Relaxed structures from a DFT study of the CsCl-type RhAl(110) / 4 atomic planes of hcp Ru(0001) / CsCl-type RhAl(110) junction

They can include metastable forms and reference structures, such as a clean host or a free molecule. Learned potentials proposed many of the starting structures, and made any amorphous part.

The stack (50 Al, 50 Rh and 40 Ru atoms), relaxed in r2SCAN under constraints:
140
Lattice="5.2421 0 0 1.5972 12.0098 0 0 0 41" pbc="T T F"
Rh 1.732 1.201 6.5
Al 4.353 1.201 6.5
Al 2.576 3.603 6.5
Rh 5.197 3.603 6.5
Al 0.799 6.005 6.5
Rh 3.42 6.005 6.5
Rh 1.642 8.407 6.5
Al 4.263 8.407 6.5
Al 2.486 10.809 6.5
Rh 5.107 10.809 6.5
Rh 0 0 8.603
Al 2.621 0 8.603
Al 0.844 2.402 8.603
Rh 3.465 2.402 8.603
Rh 1.687 4.804 8.603
Al 4.308 4.804 8.603
Al 2.531 7.206 8.603
Rh 5.152 7.206 8.603
Rh 3.375 9.608 8.603
Al 5.996 9.608 8.603
Rh 1.734 1.199 10.706
Al 4.354 1.197 10.71
Al 2.582 3.597 10.694
Rh 5.202 3.598 10.693
Al 0.801 6.004 10.687
Rh 3.421 6.004 10.682
Rh 1.638 8.412 10.693
Al 4.259 8.413 10.694
Al 2.481 10.813 10.71
Rh 5.103 10.812 10.706
Al 2.613 0.002 12.85
Rh 5.235 0.002 12.809
Al 0.84 2.4 12.818
Rh 3.466 2.407 12.794
Rh 1.7 4.806 12.759
Al 4.314 4.801 12.786
Al 2.536 7.206 12.787
Rh 5.149 7.201 12.756
Rh 3.369 9.604 12.79
Al 5.993 9.612 12.824
Rh 5.225 3.65 14.844
Rh 3.437 6 14.842
Rh 1.626 8.356 14.838
Rh 1.719 1.234 14.872
Al 0.817 6 14.902
Rh 5.098 10.79 14.871
Al 4.335 1.226 15.004
Al 2.606 3.617 14.967
Al 4.249 8.391 14.95
Al 2.476 10.791 14.988
Ru 1.463 4.746 17.078
Ru 5.43 7.233 17.07
Ru 2.733 2.292 17.207
Ru 5.382 2.355 17.205
Ru 4.094 4.742 17.172
Ru 2.793 7.229 17.173
Ru 1.556 9.587 17.219
Ru 4.192 9.661 17.219
Ru 5.586 11.935 17.267
Ru 2.978 12.004 17.256
Ru 2.782 3.942 19.236
Ru 1.508 6.345 19.208
Ru 4.127 6.321 19.232
Ru 1.425 1.533 19.338
Ru 4.055 1.549 19.314
Ru 5.399 3.926 19.259
Ru 2.882 8.737 19.289
Ru 5.501 8.745 19.27
Ru 1.657 11.158 19.338
Ru 4.272 11.158 19.35
Ru 1.474 4.753 21.345
Ru 2.842 7.14 21.35
Ru 5.468 7.139 21.34
Ru 5.358 2.346 21.445
Ru 2.741 2.362 21.422
Ru 4.085 4.738 21.368
Ru 1.615 9.562 21.403
Ru 4.238 9.554 21.424
Ru 2.988 11.952 21.481
Ru 5.611 11.976 21.456
Ru 1.522 6.29 23.429
Ru 4.155 6.359 23.419
Ru 4.044 1.549 23.513
Ru 2.757 3.93 23.478
Ru 5.407 3.995 23.472
Ru 5.547 8.634 23.476
Ru 2.942 8.706 23.473
Ru 1.702 11.07 23.515
Ru 1.436 1.549 23.598
Ru 4.309 11.071 23.627
Al 5.499 2.667 25.714
Al 3.769 5.063 25.683
Al 1.98 7.509 25.7
Al 5.452 9.903 25.742
Al 2.036 0.287 25.784
Rh 4.659 0.281 25.844
Rh 2.88 2.636 25.841
Rh 1.143 5.056 25.813
Rh 4.601 7.511 25.817
Rh 2.833 9.941 25.851
Al 5.49 6.285 27.837
Rh 1.159 1.481 27.925
Al 3.788 1.486 27.899
Al 2.021 3.887 27.865
Rh 4.638 3.88 27.89
Rh 2.867 6.285 27.879
Al 3.707 8.685 27.866
Rh 6.33 8.693 27.9
Al 1.921 11.091 27.901
Rh 4.55 11.095 27.934
Al 2.058 0.283 30
Rh 4.681 0.283 30.005
Rh 2.9 2.689 29.993
Al 5.52 2.69 29.992
Rh 1.127 5.088 29.98
Al 3.749 5.089 29.977
Al 1.977 7.483 29.978
Rh 4.597 7.484 29.982
Rh 2.818 9.885 29.996
Al 5.44 9.884 29.994
Rh 1.173 1.483 32.084
Al 3.794 1.483 32.084
Al 2.017 3.885 32.084
Rh 4.638 3.885 32.084
Rh 2.86 6.287 32.084
Al 5.481 6.287 32.084
Al 3.704 8.689 32.084
Rh 6.325 8.689 32.084
Al 1.926 11.091 32.084
Rh 4.547 11.091 32.084
Al 2.062 0.282 34.187
Rh 4.683 0.282 34.187
Rh 2.905 2.684 34.187
Al 5.526 2.684 34.187
Rh 1.128 5.086 34.187
Al 3.749 5.086 34.187
Al 1.971 7.488 34.187
Rh 4.593 7.488 34.187
Rh 2.815 9.89 34.187
Al 5.436 9.89 34.187

The stack (50 Al, 50 Rh and 40 Ru atoms), relaxed in r2SCAN under constraints:
140
Lattice="5.2421 0 0 1.5972 12.0098 0 0 0 41" pbc="T T F"
Rh 1.732 1.201 6.5
Al 4.353 1.201 6.5
Al 2.576 3.603 6.5
Rh 5.197 3.603 6.5
Al 0.799 6.005 6.5
Rh 3.42 6.005 6.5
Rh 1.642 8.407 6.5
Al 4.263 8.407 6.5
Al 2.486 10.809 6.5
Rh 5.107 10.809 6.5
Rh 0 0 8.603
Al 2.621 0 8.603
Al 0.844 2.402 8.603
Rh 3.465 2.402 8.603
Rh 1.687 4.804 8.603
Al 4.308 4.804 8.603
Al 2.531 7.206 8.603
Rh 5.152 7.206 8.603
Rh 3.375 9.608 8.603
Al 5.996 9.608 8.603
Rh 1.733 1.198 10.685
Al 4.355 1.198 10.688
Al 2.571 3.607 10.689
Rh 5.194 3.607 10.685
Rh 3.416 6.009 10.702
Al 6.037 6.011 10.702
Rh 1.644 8.406 10.709
Al 4.266 8.406 10.714
Al 2.492 10.802 10.702
Rh 5.113 10.804 10.7
Rh 3.46 2.404 12.747
Rh 0.007 0.005 12.771
Al 0.837 2.405 12.782
Rh 1.677 4.8 12.779
Al 4.306 4.807 12.8
Al 2.538 7.206 12.841
Rh 5.157 7.201 12.807
Rh 3.38 9.609 12.803
Al 6.001 9.604 12.844
Al 4.218 12.007 12.799
Rh 1.752 1.24 14.832
Rh 5.155 3.571 14.841
Al 4.367 1.204 14.915
Al 2.533 3.605 14.93
Rh 3.416 5.956 14.861
Rh 1.655 8.4 14.879
Rh 5.113 10.853 14.854
Al 0.796 5.975 15
Al 4.28 8.402 14.996
Al 2.491 10.837 14.975
Ru 3.457 2.418 17.036
Ru 6.311 11.948 17.146
Ru 0.842 2.421 17.164
Ru 2.189 4.9 17.157
Ru 4.784 4.865 17.19
Ru 3.515 7.228 17.237
Ru 4.934 9.651 17.249
Ru 3.711 11.997 17.183
Ru 6.157 7.299 17.255
Ru 2.303 9.578 17.252
Ru 0.783 0.882 19.247
Ru 3.402 0.864 19.226
Ru 2.141 3.261 19.213
Ru 4.765 3.281 19.238
Ru 0.861 5.658 19.285
Ru 3.49 5.676 19.311
Ru 4.84 8.051 19.339
Ru 3.616 10.467 19.314
Ru 6.24 10.46 19.308
Ru 2.228 8.057 19.359
Ru 3.44 2.46 21.332
Ru 2.059 0.059 21.362
Ru 4.677 0.064 21.361
Ru 0.828 2.47 21.354
Ru 2.175 4.842 21.395
Ru 4.801 4.86 21.42
Ru 4.887 9.642 21.427
Ru 2.267 9.657 21.448
Ru 6.14 7.238 21.456
Ru 3.522 7.261 21.481
Ru 0.744 0.859 23.426
Ru 3.375 0.93 23.428
Ru 4.751 3.215 23.448
Ru 2.156 3.284 23.463
Ru 0.876 5.652 23.504
Ru 4.812 8.124 23.523
Ru 3.559 10.522 23.494
Ru 6.199 10.586 23.509
Ru 3.475 5.634 23.559
Ru 2.202 8.12 23.65
Al 1.269 2.133 25.687
Al 4.768 4.545 25.696
Al 4.66 11.697 25.705
Rh 3.895 2.136 25.809
Rh 2.147 4.569 25.833
Al 3.017 6.915 25.772
Rh 5.638 6.94 25.845
Al 6.424 9.317 25.76
Rh 2.038 11.69 25.825
Rh 3.798 9.275 25.857
Al 4.792 0.92 27.838
Rh 2.172 0.916 27.881
Al 3.016 3.317 27.854
Rh 5.64 3.323 27.884
Al 1.25 5.717 27.894
Rh 3.879 5.723 27.916
Rh 2.09 8.118 27.94
Al 4.716 8.12 27.905
Al 2.931 10.528 27.879
Rh 5.547 10.519 27.909
Al 1.288 2.116 29.974
Rh 3.911 2.117 29.979
Rh 2.138 4.514 29.989
Al 4.76 4.512 29.989
Al 2.982 6.918 30
Rh 5.601 6.918 30.004
Rh 3.819 9.327 30
Al 6.439 9.327 29.997
Rh 2.038 11.73 29.984
Al 4.659 11.731 29.982
Rh 2.178 0.916 32.084
Al 4.8 0.916 32.084
Al 3.022 3.318 32.084
Rh 5.643 3.318 32.084
Al 1.245 5.72 32.084
Rh 3.866 5.72 32.084
Rh 2.088 8.122 32.084
Al 4.709 8.122 32.084
Al 2.932 10.524 32.084
Rh 5.553 10.524 32.084
Al 1.29 2.117 34.188
Rh 3.911 2.117 34.188
Rh 2.133 4.519 34.188
Al 4.755 4.519 34.188
Al 2.977 6.921 34.188
Rh 5.598 6.921 34.188
Rh 3.821 9.323 34.188
Al 6.442 9.323 34.188
Rh 2.043 11.725 34.188
Al 4.664 11.725 34.188

One of the parted halves (25 Al, 25 Rh and 40 Ru atoms), relaxed in r2SCAN with the first 20 atoms held:
90
Lattice="5.2421 0 0 1.5972 12.0098 0 0 0 41" pbc="T T F"
Rh 1.732 1.201 6.5
Al 4.353 1.201 6.5
Al 2.576 3.603 6.5
Rh 5.197 3.603 6.5
Al 0.799 6.005 6.5
Rh 3.42 6.005 6.5
Rh 1.642 8.407 6.5
Al 4.263 8.407 6.5
Al 2.486 10.809 6.5
Rh 5.107 10.809 6.5
Rh 0 0 8.603
Al 2.621 0 8.603
Al 0.844 2.402 8.603
Rh 3.465 2.402 8.603
Rh 1.687 4.804 8.603
Al 4.308 4.804 8.603
Al 2.531 7.206 8.603
Rh 5.152 7.206 8.603
Rh 3.375 9.608 8.603
Al 5.996 9.608 8.603
Rh 1.733 1.198 10.684
Al 4.356 1.199 10.689
Al 2.571 3.608 10.689
Rh 5.194 3.607 10.685
Rh 3.416 6.01 10.701
Al 6.037 6.011 10.703
Rh 1.645 8.407 10.708
Al 4.267 8.407 10.713
Al 2.493 10.802 10.702
Rh 5.114 10.805 10.7
Rh 3.461 2.404 12.748
Rh 0.01 0.007 12.772
Al 2.622 -0.001 12.798
Al 0.84 2.405 12.781
Rh 1.678 4.799 12.778
Al 4.308 4.807 12.799
Al 2.538 7.207 12.84
Rh 5.158 7.201 12.805
Rh 3.382 9.612 12.801
Al 6.001 9.606 12.842
Rh 1.757 1.243 14.835
Rh 5.161 3.568 14.839
Al 4.373 1.206 14.923
Al 2.54 3.604 14.937
Rh 3.415 5.956 14.853
Rh 1.654 8.406 14.871
Rh 5.117 10.861 14.851
Al 0.795 5.974 15.001
Al 4.279 8.403 14.997
Al 2.496 10.839 14.978
Ru 3.47 2.418 17.051
Ru 0.848 2.417 17.174
Ru 2.203 4.897 17.16
Ru 4.795 4.852 17.193
Ru 3.536 7.214 17.234
Ru 6.176 7.299 17.243
Ru 2.325 9.573 17.248
Ru 4.957 9.656 17.236
Ru 6.326 11.949 17.154
Ru 3.724 12.002 17.183
Ru 3.42 0.853 19.237
Ru 2.152 3.248 19.223
Ru 0.796 0.868 19.261
Ru 4.771 3.263 19.253
Ru 0.878 5.65 19.278
Ru 3.503 5.656 19.306
Ru 2.253 8.048 19.337
Ru 4.867 8.052 19.322
Ru 3.641 10.469 19.305
Ru 6.266 10.457 19.302
Ru 2.086 0.046 21.403
Ru 4.704 0.037 21.405
Ru 0.83 2.447 21.394
Ru 3.449 2.431 21.386
Ru 2.186 4.826 21.418
Ru 4.809 4.836 21.419
Ru 3.554 7.235 21.444
Ru 6.172 7.232 21.449
Ru 2.309 9.641 21.435
Ru 4.928 9.645 21.438
Ru 0.779 0.89 23.452
Ru 3.399 0.874 23.463
Ru 2.145 3.267 23.463
Ru 4.762 3.274 23.458
Ru 0.883 5.669 23.487
Ru 3.507 5.673 23.484
Ru 2.252 8.082 23.499
Ru 4.87 8.086 23.498
Ru 3.626 10.501 23.479
Ru 6.245 10.49 23.485

One of the parted halves (25 Al and 25 Rh atoms), relaxed in r2SCAN with the first 20 atoms held:
50
Lattice="5.2421 0 0 1.5972 12.0098 0 0 0 41" pbc="T T F"
Rh 2.178 0.916 32.084
Al 4.8 0.916 32.084
Al 3.022 3.318 32.084
Rh 5.643 3.318 32.084
Al 1.245 5.72 32.084
Rh 3.866 5.72 32.084
Rh 2.088 8.122 32.084
Al 4.709 8.122 32.084
Al 2.932 10.524 32.084
Rh 5.553 10.524 32.084
Al 1.29 2.117 34.188
Rh 3.911 2.117 34.188
Rh 2.133 4.519 34.188
Al 4.755 4.519 34.188
Al 2.977 6.921 34.188
Rh 5.598 6.921 34.188
Rh 3.821 9.323 34.188
Al 6.442 9.323 34.188
Rh 2.043 11.725 34.188
Al 4.664 11.725 34.188
Al 1.285 2.114 25.711
Al 4.75 4.516 25.711
Al 2.973 6.918 25.711
Al 6.438 9.32 25.71
Al 4.66 11.722 25.71
Rh 3.906 2.114 25.874
Rh 2.129 4.516 25.874
Rh 5.594 6.918 25.874
Rh 3.817 9.32 25.874
Rh 2.039 11.722 25.874
Rh 2.175 0.914 27.925
Al 4.796 0.914 27.859
Al 3.018 3.316 27.86
Rh 5.64 3.316 27.925
Al 1.241 5.718 27.86
Rh 3.863 5.717 27.925
Rh 2.085 8.119 27.925
Al 4.706 8.119 27.86
Al 2.929 10.521 27.859
Rh 5.55 10.521 27.925
Al 1.288 2.116 29.986
Rh 3.909 2.116 29.993
Rh 2.132 4.518 29.993
Al 4.753 4.518 29.987
Al 2.975 6.92 29.987
Rh 5.596 6.919 29.993
Rh 3.819 9.322 29.993
Al 6.44 9.322 29.986
Rh 2.042 11.723 29.993
Al 4.663 11.724 29.986
